Relaxed structures from a DFT study of P on Pt's site at the intrinsic stacking fault on (111) in Pt (Fm-3m)

They can include metastable forms and reference structures, such as a clean host or a free molecule. Learned potentials proposed many of the starting structures, and made any amorphous part.

A guest at one site (PPt131), relaxed in r2SCAN:
132
Lattice="8.3613 -4.8274 0 0 9.6548 0 0 0 25.1164" pbc="T T T"
Pt 4.225 -0.835 2.23
Pt 7.007 -0.835 2.223
Pt 0.047 1.579 2.234
Pt 2.833 1.576 2.243
Pt 5.616 1.576 2.23
Pt 1.437 3.987 2.234
Pt 4.224 3.986 2.234
Pt 7.014 3.993 2.228
Pt 0.043 6.404 2.228
Pt 2.83 6.401 2.228
Pt 5.618 6.404 2.228
Pt 1.441 8.821 2.234
Pt 5.685 -1.684 4.5
Pt 1.509 0.74 4.522
Pt 4.294 0.732 4.519
Pt 7.082 0.735 4.5
Pt 2.895 3.14 4.522
Pt 5.694 3.149 4.494
Pt 0.102 3.153 4.498
Pt 1.503 5.558 4.506
Pt 4.291 5.552 4.501
Pt 7.08 5.564 4.505
Pt 0.118 7.98 4.501
Pt 2.901 7.966 4.494
Pt 7.174 -2.53 6.786
Pt 0.189 -0.107 6.78
Pt 2.975 -0.091 6.804
Pt 5.768 -0.119 6.772
Pt 1.608 2.283 6.819
Pt 4.347 2.286 6.804
Pt 7.148 2.299 6.768
Pt 0.198 4.696 6.786
Pt 2.969 4.707 6.78
Pt 5.756 4.717 6.772
Pt 1.574 7.128 6.772
Pt 4.364 7.131 6.768
Pt 4.512 3.855 9.02
Pt 1.699 8.637 9.021
Pt 5.911 -3.393 9.064
Pt 4.468 -0.994 9.058
Pt 7.317 -1.014 9.085
Pt 0.372 1.404 9.062
Pt 5.874 1.444 9.058
Pt 1.752 3.792 9.062
Pt 7.304 3.824 9.06
Pt 0.314 6.221 9.064
Pt 3.121 6.234 9.06
P 3.671 1.09 9.761
Pt 2.038 0.423 11.292
Pt 3.433 2.839 11.29
Pt 7.61 -4.394 11.365
Pt 6.235 -2.029 11.396
Pt 7.655 0.431 11.396
Pt 0.64 2.841 11.361
Pt 6.247 2.861 11.399
Pt 4.814 5.235 11.365
Pt 2.029 5.251 11.365
Pt 3.427 7.63 11.399
Pt 0.653 7.685 11.365
Pt 4.943 0.357 11.517
Pt 7.895 -2.948 13.684
Pt 3.691 -0.555 13.721
Pt 0.92 -0.529 13.671
Pt 6.508 -0.546 13.713
Pt 2.323 1.87 13.658
Pt 5.107 1.898 13.721
Pt 7.886 1.89 13.692
Pt 0.919 4.281 13.684
Pt 3.698 4.284 13.671
Pt 6.493 4.312 13.69
Pt 2.293 6.692 13.69
Pt 5.087 6.696 13.692
Pt 6.641 -3.834 15.975
Pt 5.248 -1.426 15.988
Pt 8.044 -1.434 15.985
Pt 1.068 0.983 15.965
Pt 3.849 0.989 15.984
Pt 6.639 0.984 15.988
Pt 2.464 3.4 15.965
Pt 5.242 3.412 15.981
Pt 8.022 3.4 15.978
Pt 1.06 5.809 15.976
Pt 3.848 5.823 15.978
Pt 2.447 8.225 15.981
Pt 6.728 -2.281 18.256
Pt 2.544 0.131 18.256
Pt 5.332 0.132 18.263
Pt 8.121 0.13 18.257
Pt 1.158 2.542 18.254
Pt 3.939 2.548 18.255
Pt 6.724 2.549 18.257
Pt 2.544 4.957 18.251
Pt 5.332 4.963 18.254
Pt 8.121 4.962 18.251
Pt 1.148 7.372 18.254
Pt 3.935 7.373 18.257
Pt 8.191 -3.126 20.53
Pt 4.008 -0.714 20.529
Pt 6.797 -0.713 20.53
Pt 2.617 1.7 20.53
Pt 5.403 1.702 20.529
Pt 8.188 1.701 20.528
Pt 1.222 4.114 20.53
Pt 4.008 4.116 20.529
Pt 6.795 4.118 20.527
Pt 2.612 6.528 20.527
Pt 5.401 6.53 20.527
Pt 1.22 8.943 20.529
Pt 5.472 -1.558 22.801
Pt 8.259 -1.557 22.803
Pt 1.291 0.856 22.805
Pt 4.078 0.856 22.803
Pt 6.866 0.856 22.801
Pt 2.685 3.27 22.805
Pt 5.472 3.269 22.799
Pt 8.259 3.271 22.801
Pt 1.292 5.685 22.801
Pt 4.078 5.683 22.8
Pt 6.865 5.682 22.801
Pt 2.686 8.098 22.8
Pt 6.94 -2.406 25.072
Pt 2.757 0.01 25.077
Pt 5.546 0.009 25.072
Pt 8.334 0.01 25.072
Pt 1.366 2.423 25.076
Pt 4.151 2.424 25.077
Pt 6.938 2.423 25.071
Pt 2.759 4.839 25.08
Pt 5.544 4.837 25.072
Pt 8.331 4.836 25.08
Pt 1.364 7.252 25.073
Pt 4.151 7.251 25.071

A guest at one site (PPt131), relaxed in r2SCAN:
132
Lattice="8.3613 -4.8274 0 0 9.6548 0 0 0 25.1164" pbc="T T T"
Pt 5.513 -3.173 2.165
Pt 8.346 -3.174 2.216
Pt 4.139 -0.781 2.233
Pt 6.954 -0.774 2.229
Pt 5.544 1.608 2.246
Pt 4.158 4.035 2.229
Pt 6.931 4.03 2.218
Pt 1.389 4.065 2.245
Pt 2.755 6.476 2.233
Pt 1.347 -0.768 2.282
Pt 2.759 1.626 2.265
Pt 8.342 1.642 2.267
Pt 6.883 -3.963 4.373
Pt 2.782 -1.597 4.546
Pt 5.572 -1.579 4.494
Pt 4.164 0.788 4.546
Pt 6.978 0.827 4.533
Pt 2.782 3.213 4.532
Pt 5.547 3.192 4.51
Pt 0.018 3.272 4.508
Pt 4.163 5.633 4.495
Pt 1.408 5.669 4.546
Pt 1.356 0.822 4.617
Pt 8.335 3.259 4.622
P 8.033 -4.621 6.228
Pt 7.07 -2.474 6.779
Pt 4.231 -2.434 6.781
Pt 2.799 -0.018 6.83
Pt 5.617 -0.049 6.796
Pt 1.451 2.414 6.835
Pt 4.217 2.396 6.811
Pt 7.003 2.375 6.837
Pt 0.041 4.818 6.811
Pt 2.86 4.827 6.796
Pt 5.69 4.783 6.78
Pt 1.422 7.252 6.831
Pt 5.624 -3.239 9.049
Pt 1.406 -0.805 9.033
Pt 4.208 -0.824 9.06
Pt 7.016 -0.844 9.061
Pt 0.056 1.569 9.054
Pt 2.835 1.59 9.076
Pt 5.625 1.578 9.071
Pt 1.452 4.006 9.07
Pt 4.247 4.013 9.061
Pt 7.037 4.005 9.055
Pt 0.047 6.416 9.077
Pt 2.825 6.433 9.06
Pt 6.999 -4.034 11.339
Pt 1.421 0.787 11.347
Pt 0.034 8.041 11.348
Pt 2.84 -1.633 11.374
Pt 5.616 -1.618 11.353
Pt 4.209 0.784 11.368
Pt 6.998 0.808 11.37
Pt 0.028 3.232 11.375
Pt 2.805 3.2 11.37
Pt 5.581 3.197 11.376
Pt 1.431 5.628 11.368
Pt 4.215 5.61 11.353
Pt 5.586 -3.216 13.676
Pt 1.402 -0.8 13.683
Pt 4.19 -0.803 13.696
Pt 6.976 -0.802 13.695
Pt 0.01 1.61 13.679
Pt 2.794 1.614 13.693
Pt 5.58 1.613 13.7
Pt 1.401 4.029 13.7
Pt 4.19 4.028 13.695
Pt 6.979 4.027 13.68
Pt 0.008 6.442 13.693
Pt 2.798 6.442 13.696
Pt 6.973 -4.017 15.979
Pt 2.787 -1.6 15.989
Pt 5.578 -1.604 15.983
Pt 1.397 0.812 15.986
Pt 4.185 0.81 15.991
Pt 6.973 0.808 15.992
Pt 0.006 3.223 15.988
Pt 2.795 3.226 15.991
Pt 5.582 3.224 15.988
Pt 1.399 5.639 15.992
Pt 4.186 5.64 15.983
Pt 0.003 8.053 15.987
Pt 4.178 -2.403 18.246
Pt 6.967 -2.404 18.245
Pt 5.574 4.837 18.245
Pt 8.359 -4.817 18.252
Pt 2.782 0.012 18.255
Pt 5.572 0.009 18.253
Pt 1.392 2.425 18.256
Pt 4.179 2.422 18.255
Pt 6.966 2.423 18.256
Pt 0 4.838 18.255
Pt 2.787 4.838 18.253
Pt 1.389 7.253 18.255
Pt 5.564 -3.202 20.509
Pt 8.352 -3.201 20.522
Pt 1.38 -0.787 20.527
Pt 4.17 -0.789 20.519
Pt 6.961 -0.789 20.52
Pt 2.778 1.624 20.529
Pt 5.565 1.621 20.527
Pt 8.352 1.624 20.529
Pt 1.388 4.039 20.527
Pt 4.173 4.036 20.52
Pt 6.957 4.037 20.522
Pt 2.777 6.453 20.519
Pt 6.949 -4.002 22.786
Pt 2.755 -1.581 22.792
Pt 5.554 -1.587 22.784
Pt 8.35 -1.588 22.798
Pt 1.373 0.829 22.806
Pt 4.161 0.822 22.805
Pt 6.953 0.821 22.805
Pt 2.774 3.239 22.805
Pt 5.56 3.233 22.798
Pt 8.339 3.239 22.807
Pt 1.377 5.655 22.805
Pt 4.161 5.653 22.784
Pt 4.127 -2.373 25.034
Pt 8.331 -4.799 25.081
Pt 6.939 -2.386 25.052
Pt 2.749 0.034 25.091
Pt 5.547 0.017 25.075
Pt 8.345 0.017 25.078
Pt 1.381 2.443 25.084
Pt 4.168 2.435 25.077
Pt 6.946 2.426 25.085
Pt 2.768 4.858 25.075
Pt 5.545 4.854 25.052
Pt 1.354 7.273 25.091

A guest at one site (PPt131), relaxed in r2SCAN:
132
Lattice="8.3613 -4.8274 0 0 9.6548 0 0 0 25.1164" pbc="T T T"
Pt 2.818 0.027 0.063
Pt 1.438 2.418 0.064
P 3.122 1.796 1.676
Pt 5.464 1.551 2.231
Pt 8.293 1.595 2.241
Pt 4.079 3.948 2.231
Pt 6.918 3.989 2.228
Pt 5.532 6.377 2.241
Pt 8.349 -3.25 2.276
Pt 4.145 -0.853 2.283
Pt 6.935 -0.834 2.256
Pt 1.338 4.009 2.284
Pt 2.749 6.416 2.256
Pt 1.364 8.848 2.276
Pt 5.522 -1.65 4.526
Pt 8.312 -1.642 4.532
Pt 1.374 0.789 4.494
Pt 4.113 0.774 4.518
Pt 6.904 0.781 4.518
Pt 2.731 3.168 4.518
Pt 5.525 3.185 4.51
Pt 8.323 3.201 4.516
Pt 1.336 5.6 4.526
Pt 4.132 5.581 4.518
Pt 6.937 5.601 4.516
Pt 2.738 8.013 4.532
Pt 6.931 -2.445 6.796
Pt 2.75 -0.021 6.783
Pt 5.552 -0.033 6.806
Pt 8.329 -0.028 6.799
Pt 1.36 2.385 6.784
Pt 4.146 2.389 6.778
Pt 6.932 2.385 6.786
Pt 2.751 4.818 6.806
Pt 5.535 4.803 6.786
Pt 8.315 4.796 6.802
Pt 1.352 7.218 6.796
Pt 4.144 7.22 6.799
Pt 8.34 -3.239 9.058
Pt 4.155 -0.821 9.061
Pt 6.946 -0.829 9.066
Pt 2.763 1.591 9.053
Pt 5.546 1.588 9.054
Pt 8.334 1.59 9.06
Pt 1.371 4.002 9.062
Pt 4.153 4.002 9.054
Pt 6.937 4 9.057
Pt 2.76 6.423 9.066
Pt 5.548 6.415 9.06
Pt 1.369 8.835 9.058
Pt 5.56 3.205 11.346
Pt 5.557 -1.626 11.361
Pt 8.341 -1.623 11.357
Pt 1.377 0.79 11.358
Pt 4.164 0.788 11.356
Pt 6.95 0.789 11.357
Pt 2.769 3.205 11.356
Pt 8.345 3.204 11.355
Pt 1.375 5.618 11.361
Pt 4.163 5.617 11.357
Pt 6.952 5.618 11.355
Pt 2.77 8.028 11.357
Pt 1.398 -0.808 13.685
Pt 4.183 -0.808 13.687
Pt 6.969 -0.806 13.688
Pt 0.004 1.608 13.686
Pt 2.79 1.606 13.685
Pt 5.575 1.607 13.677
Pt 1.396 4.019 13.687
Pt 4.184 4.018 13.677
Pt 6.971 4.02 13.677
Pt 0.003 6.434 13.685
Pt 2.79 6.431 13.688
Pt 5.578 6.433 13.685
Pt 6.984 -4.019 15.977
Pt 2.8 -1.608 15.987
Pt 5.586 -1.611 15.985
Pt 1.412 0.81 15.985
Pt 4.195 0.805 15.981
Pt 6.978 0.806 15.979
Pt 0.012 3.221 15.987
Pt 2.8 3.223 15.981
Pt 5.589 3.222 15.969
Pt 1.402 5.635 15.985
Pt 4.191 5.632 15.979
Pt 0.015 8.05 15.977
Pt 0.038 0.016 18.238
Pt 5.594 0.002 18.245
Pt 4.205 2.422 18.235
Pt 6.993 2.422 18.231
Pt 2.803 4.836 18.246
Pt 5.599 4.837 18.231
Pt 4.201 -2.41 18.252
Pt 6.993 -2.409 18.252
Pt 2.815 0.009 18.255
Pt 1.42 2.426 18.255
Pt 0.018 4.835 18.253
Pt 1.415 7.252 18.252
Pt 5.606 -3.214 20.518
Pt 1.437 -0.785 20.534
Pt 4.208 -0.804 20.529
Pt 6.987 -0.797 20.521
Pt 0.043 1.629 20.534
Pt 2.823 1.625 20.525
Pt 5.609 1.623 20.496
Pt 1.413 4.038 20.529
Pt 4.214 4.038 20.497
Pt 7.025 4.051 20.476
Pt 2.808 6.441 20.521
Pt 0.024 6.453 20.518
Pt 5.639 3.25 22.726
Pt 7.014 -4.012 22.792
Pt 2.812 -1.588 22.825
Pt 5.61 -1.622 22.806
Pt 1.445 0.829 22.843
Pt 4.223 0.8 22.78
Pt 6.997 0.804 22.789
Pt 0.036 3.221 22.825
Pt 2.809 3.249 22.781
Pt 4.2 5.649 22.789
Pt 1.405 5.661 22.806
Pt 0.037 8.072 22.791
Pt 4.274 2.462 24.94
Pt 4.175 -2.402 25.09
Pt 6.989 -2.442 25.103
Pt 0.009 0 25.104
Pt 5.609 -0.038 25.069
Pt 6.992 2.402 25.053
Pt 0.012 4.809 25.09
Pt 5.581 4.846 25.054
Pt 2.776 4.868 25.07
Pt 1.385 7.266 25.103

A guest at one site (PPt131), relaxed in r2SCAN:
132
Lattice="8.3613 -4.8274 0 0 9.6548 0 0 0 25.1164" pbc="T T T"
Pt 2.803 0.032 0.004
Pt 5.545 4.86 0.004
Pt 8.355 -3.218 2.214
Pt 1.376 -0.754 2.239
Pt 4.18 -0.762 2.246
Pt 6.969 -0.785 2.236
Pt 8.354 1.646 2.229
Pt 5.582 1.653 2.239
Pt 1.378 4.043 2.236
Pt 4.167 4.065 2.246
Pt 6.972 4.073 2.238
Pt 2.765 6.481 2.239
Pt 5.568 -3.183 2.252
Pt 2.78 1.645 2.253
Pt 6.965 -4.004 4.508
Pt 2.794 -1.597 4.531
Pt 5.572 -1.586 4.521
Pt 8.354 -1.578 4.528
Pt 1.383 0.824 4.508
Pt 4.17 0.823 4.524
Pt 6.959 0.826 4.51
Pt 2.776 3.241 4.521
Pt 5.554 3.23 4.531
Pt 8.354 3.236 4.502
Pt 1.389 5.654 4.511
Pt 4.178 5.65 4.524
Pt 8.354 -4.821 6.779
Pt 4.179 -2.406 6.798
Pt 6.964 -2.409 6.787
Pt 2.777 0.008 6.792
Pt 5.569 0.01 6.792
Pt 8.354 0.013 6.789
Pt 1.384 2.419 6.787
Pt 4.169 2.422 6.798
Pt 6.962 2.424 6.784
Pt 2.779 4.837 6.792
Pt 5.57 4.835 6.792
Pt 1.386 7.251 6.784
Pt 8.355 1.606 9.047
Pt 8.355 -3.221 9.053
Pt 4.175 -0.802 9.059
Pt 6.961 -0.808 9.054
Pt 2.781 1.61 9.055
Pt 5.568 1.61 9.056
Pt 1.386 4.019 9.054
Pt 4.173 4.025 9.059
Pt 6.96 4.022 9.051
Pt 2.78 6.438 9.056
Pt 5.567 6.438 9.055
Pt 1.388 8.85 9.051
Pt 6.96 0.799 11.346
Pt 8.355 3.213 11.342
Pt 1.388 5.626 11.346
Pt 5.567 -1.616 11.354
Pt 8.355 -1.615 11.351
Pt 1.387 0.798 11.351
Pt 4.172 0.797 11.355
Pt 2.781 3.211 11.354
Pt 5.566 3.211 11.354
Pt 4.176 5.624 11.355
Pt 6.961 5.626 11.351
Pt 2.782 8.039 11.354
Pt 8.354 -3.255 13.682
Pt 4.175 -0.839 13.685
Pt 6.96 -0.841 13.676
Pt 2.783 1.574 13.685
Pt 5.569 1.574 13.678
Pt 8.354 1.572 13.665
Pt 1.388 3.986 13.676
Pt 4.173 3.988 13.685
Pt 6.961 3.988 13.677
Pt 2.779 6.401 13.678
Pt 5.565 6.401 13.685
Pt 1.387 8.816 13.677
Pt 5.572 -1.657 15.983
Pt 8.354 -1.676 15.97
Pt 1.389 0.752 15.985
Pt 4.177 0.763 15.983
Pt 6.962 0.755 15.962
Pt 2.776 3.171 15.983
Pt 5.565 3.178 15.975
Pt 8.354 3.17 15.964
Pt 1.386 5.582 15.962
Pt 4.171 5.59 15.983
Pt 6.958 5.579 15.985
Pt 2.783 8.005 15.975
Pt 5.575 -0.054 18.243
Pt 8.354 -0.089 18.201
Pt 4.175 2.37 18.245
Pt 6.96 2.353 18.221
Pt 2.772 4.774 18.243
Pt 8.354 4.764 18.25
Pt 1.388 7.181 18.221
Pt 4.172 7.197 18.245
Pt 6.96 -2.486 18.26
Pt 2.791 -0.048 18.254
Pt 1.387 2.341 18.26
Pt 5.557 4.78 18.253
Pt 8.354 1.514 20.446
Pt 4.199 -0.853 20.526
Pt 6.971 -0.873 20.512
Pt 2.769 1.553 20.546
Pt 5.556 1.56 20.509
Pt 1.377 3.954 20.512
Pt 4.149 3.974 20.526
Pt 6.94 3.965 20.499
Pt 2.792 6.388 20.509
Pt 5.578 6.381 20.546
Pt 1.408 8.792 20.499
Pt 8.354 -3.298 20.563
Pt 8.354 3.093 22.659
Pt 5.597 -1.636 22.824
Pt 8.354 -1.64 22.825
Pt 4.158 0.781 22.81
Pt 6.944 0.767 22.774
Pt 2.75 3.191 22.824
Pt 5.522 3.185 22.79
Pt 1.403 5.595 22.774
Pt 4.19 5.608 22.81
Pt 2.825 8.013 22.79
Pt 1.374 0.742 22.901
Pt 6.973 5.569 22.9
P 8.353 4.423 24.513
Pt 4.18 -2.393 25.093
Pt 6.978 -2.41 25.113
Pt 5.596 0.045 25.078
Pt 8.354 0.038 25.065
Pt 1.37 2.417 25.113
Pt 4.168 2.435 25.093
Pt 6.97 2.518 25.068
Pt 2.752 4.873 25.078
Pt 1.377 7.346 25.068
